Relaxed crystal structures

TeF6 (R-3), relaxed in optB86b-vdW:
{"group": "R-3", "cell": {"a": 5.087, "c": 13.998}, "sites": [["Te", "3a", 0, 0, 0], ["F", "18f", 0.0061, 0.3013, 0.0768]]}
